Relaxed crystal structures

Mn2Fe(CN)6 (P-31m), relaxed in r2SCAN:
{"group": "P-31m", "cell": {"a": 5.98, "c": 6.434}, "sites": [["Mn", "2c", "1/3", "2/3", 0], ["Fe", "1b", 0, 0, 0.5], ["C", "6k", 0.2446, 0, 0.3215], ["N", "6k", 0.3827, 0, 0.1917]]}

NiFe(CN)4 (Cmmm), relaxed in r2SCAN:
{"group": "Cmmm", "cell": {"a": 6.898, "b": 7.017, "c": 6.881}, "sites": [["Ni", "2a", 0, 0, 0], ["Fe", "2c", 0.5, 0, 0.5], ["C", "8o", 0.1877, 0, 0.1875], ["N", "8o", 0.3076, 0, 0.3055]]}

Fe(CN)2 (P-31m), relaxed in r2SCAN:
{"group": "P-31m", "cell": {"a": 5.851, "c": 6.48}, "sites": [["Fe", "2c", "1/3", "2/3", 0], ["Fe", "1b", 0, 0, 0.5], ["C", "6k", 0.2472, 0, 0.32], ["N", "6k", 0.3822, 0, 0.1857]]}

Fe(CN)2 (P42/mnm), relaxed in r2SCAN:
{"group": "P4_2/mnm", "cell": {"a": 6.284, "c": 2.96}, "sites": [["Fe", "2a", 0, 0, 0], ["C", "4f", 0.2109, 0.2109, 0], ["N", "4f", 0.3436, 0.3436, 0]]}

Ca2Fe(CN)6 (P-31m), relaxed in r2SCAN:
{"group": "P-31m", "cell": {"a": 6.57, "c": 6.272}, "sites": [["Ca", "2c", "1/3", "2/3", 0], ["Fe", "1b", 0, 0, 0.5], ["C", "6k", 0.2298, 0, 0.3243], ["N", "6k", 0.369, 0, 0.2074]]}

SrFe(CN)4 (C2/m), relaxed in r2SCAN:
{"group": "C2/m", "cell": {"a": 6.732, "b": 7.163, "c": 7.592, "beta": 104.84}, "sites": [["Sr", "2a", 0, 0, 0], ["Fe", "2c", 0, 0, 0.5], ["C", "8j", 0.8592, 0.1796, 0.3251], ["N", "8j", 0.7679, 0.2759, 0.2088]]}

Ni2Fe(CN)6 (P-31m), relaxed in r2SCAN:
{"group": "P-31m", "cell": {"a": 5.687, "c": 6.521}, "sites": [["Ni", "2c", "1/3", "2/3", 0], ["Fe", "1b", 0, 0, 0.5], ["C", "6k", 0.25, 0, 0.3172], ["N", "6k", 0.3799, 0, 0.1772]]}

Mg2Fe(CN)6 (P-31m), relaxed in r2SCAN:
{"group": "P-31m", "cell": {"a": 5.924, "c": 6.447}, "sites": [["Mg", "2c", "1/3", "2/3", 0], ["Fe", "1b", 0, 0, 0.5], ["C", "6k", 0.2457, 0, 0.3208], ["N", "6k", 0.3826, 0, 0.1897]]}

MgFe(CN)4 (Cmmm), relaxed in r2SCAN:
{"group": "Cmmm", "cell": {"a": 9.124, "b": 9.491, "c": 3.123}, "sites": [["Fe", "2a", 0, 0, 0], ["Mg", "2c", 0.5, 0, 0.5], ["C", "4g", 0.2063, 0, 0], ["N", "4g", 0.3342, 0, 0], ["C", "4j", 0, 0.1544, 0.5], ["N", "4j", 0, 0.2769, 0.5]]}

MgFe(CN)4 (Cmmm), no spin, relaxed in r2SCAN:
{"group": "Cmmm", "cell": {"a": 9.162, "b": 9.552, "c": 2.975}, "sites": [["Fe", "2a", 0, 0, 0], ["Mg", "2c", 0.5, 0, 0.5], ["C", "4g", 0.2049, 0, 0], ["N", "4g", 0.3322, 0, 0], ["C", "4j", 0, 0.1545, 0.5], ["N", "4j", 0, 0.2765, 0.5]]}

FePt(CN)2 (R-3m), relaxed in r2SCAN:
{"group": "R-3m", "cell": {"a": 3.025, "c": 26.132}, "sites": [["Pt", "3a", 0, 0, 0], ["Fe", "3b", 0, 0, 0.5], ["C", "6c", 0, 0, 0.0732], ["N", "6c", 0, 0, 0.1189]]}

FePd(CN)2 (R-3m), relaxed in r2SCAN:
{"group": "R-3m", "cell": {"a": 3.043, "c": 26.142}, "sites": [["Pd", "3a", 0, 0, 0], ["Fe", "3b", 0, 0, 0.5], ["C", "6c", 0, 0, 0.0736], ["N", "6c", 0, 0, 0.1192]]}

Zn2Fe(CN)6 (P-31m), relaxed in r2SCAN:
{"group": "P-31m", "cell": {"a": 5.838, "c": 6.446}, "sites": [["Zn", "2c", "1/3", "2/3", 0], ["Fe", "1b", 0, 0, 0.5], ["C", "6k", 0.2476, 0, 0.3193], ["N", "6k", 0.3844, 0, 0.1859]]}
